Relaxed surfaces of LiCdBi (Pnma)

Miller indices refer to the conventional cell with roughly a = 9.8 Å, b = 4.8 Å, c = 6.8 Å. A slab's termination, or an adsorbate's site, needn't be the most stable one. Unless it was free, the lattice is the bulk crystal's, which may come from another functional.

A (100) slab (8 Bi, 8 Cd and 8 Li atoms), relaxed in r2SCAN+D4:
24
Lattice="4.8463 0 0 0 6.7433 0 0 0 31.9805" pbc="T T F"
Bi 3.635 1.639 7.074
Li 1.212 3.351 7.622
Cd 1.212 0.419 8.138
Cd 3.635 3.378 9.435
Li 3.635 6.704 9.773
Bi 1.212 4.98 10.063
Bi 3.635 1.717 12.109
Li 1.212 6.696 12.434
Cd 1.212 3.254 12.693
Cd 3.635 6.643 14.412
Li 3.635 3.345 14.637
Bi 1.212 5.091 14.978
Bi 3.635 1.652 17.003
Li 1.212 3.399 17.343
Cd 1.212 0.1 17.568
Cd 3.635 3.489 19.287
Li 3.635 0.047 19.546
Bi 1.212 5.026 19.872
Bi 3.635 1.763 21.917
Li 1.212 0.039 22.208
Cd 1.212 3.365 22.545
Cd 3.635 6.324 23.843
Li 3.635 3.392 24.358
Bi 1.212 5.104 24.907

A (301) slab (16 Bi, 16 Cd and 16 Li atoms), relaxed in r2SCAN+D4 with the first 18 atoms held:
48
Lattice="4.8463 0 0 0 22.4649 0 0 0 26.2215" pbc="T T F"
Li 1.212 3.337 11.391
Li 1.212 14.612 11.412
Bi 1.212 8.916 11.458
Bi 3.635 5.053 11.832
Li 3.635 10.633 11.898
Li 3.635 21.823 11.878
Bi 1.212 0.77 12.948
Cd 1.212 6.215 13.006
Cd 3.635 2.412 13.127
Cd 1.212 17.63 13.094
Cd 3.635 13.827 13.215
Bi 3.635 19.272 13.273
Li 1.212 9.409 14.323
Li 1.212 20.684 14.344
Bi 1.212 14.989 14.39
Li 3.635 5.43 14.81
Bi 3.635 11.126 14.764
Li 3.635 16.705 14.83
Bi 3.635 7.29 7.276
Cd 1.212 5.697 7.569
Cd 3.635 1.644 7.941
Bi 1.212 2.967 8.541
Li 1.212 8.508 8.569
Li 1.212 19.711 8.693
Bi 3.635 21.322 8.764
Li 3.635 4.71 8.991
Li 3.635 15.828 9.267
Bi 1.212 17.144 10.013
Cd 1.212 0.033 10.106
Cd 3.635 7.726 10.194
Bi 3.635 13.192 10.278
Cd 3.635 18.754 10.306
Cd 1.212 11.668 10.585
Cd 3.635 8.374 15.636
Cd 1.212 1.288 15.915
Bi 1.212 6.85 15.943
Cd 1.212 12.316 16.027
Cd 3.635 20.009 16.115
Bi 3.635 2.898 16.209
Li 1.212 4.214 16.955
Li 1.212 15.333 17.23
Li 3.635 0.331 17.529
Bi 1.212 21.185 17.457
Li 3.635 11.534 17.653
Bi 3.635 17.076 17.68
Cd 1.212 18.398 18.28
Cd 3.635 14.345 18.652
Bi 1.212 12.752 18.946

A (201) slab (12 Bi, 12 Cd and 12 Li atoms), relaxed in r2SCAN+D4 with the first 12 atoms held:
36
Lattice="4.8463 0 0 0 16.6527 0 0 0 24.7805" pbc="T T F"
Cd 3.635 6.325 11.186
Li 3.635 14.431 11.277
Li 1.212 1.78 11.498
Cd 1.212 10.089 11.736
Bi 3.635 3.393 12.234
Bi 3.635 11.674 12.201
Bi 1.212 7.261 12.546
Bi 1.212 15.632 12.579
Cd 3.635 0.565 13.044
Li 3.635 8.873 13.282
Li 1.212 12.876 13.504
Cd 1.212 4.329 13.595
Li 3.635 9.019 7.624
Cd 3.635 0.706 7.772
Li 1.212 12.924 7.758
Bi 3.635 14.484 8.131
Cd 1.212 4.732 8.162
Bi 3.635 6.272 8.201
Bi 1.212 1.884 8.618
Bi 1.212 10.177 8.597
Cd 3.635 11.693 9.195
Li 3.635 3.494 9.403
Li 1.212 7.522 9.654
Cd 1.212 15.402 9.657
Li 3.635 3.132 15.127
Cd 3.635 11.905 15.123
Li 1.212 7.16 15.378
Cd 1.212 15.613 15.586
Bi 3.635 0.477 16.183
Bi 3.635 8.769 16.163
Bi 1.212 4.382 16.58
Cd 3.635 5.922 16.618
Bi 1.212 12.822 16.65
Cd 1.212 9.947 17.008
Li 3.635 14.382 17.022
Li 1.212 1.635 17.157
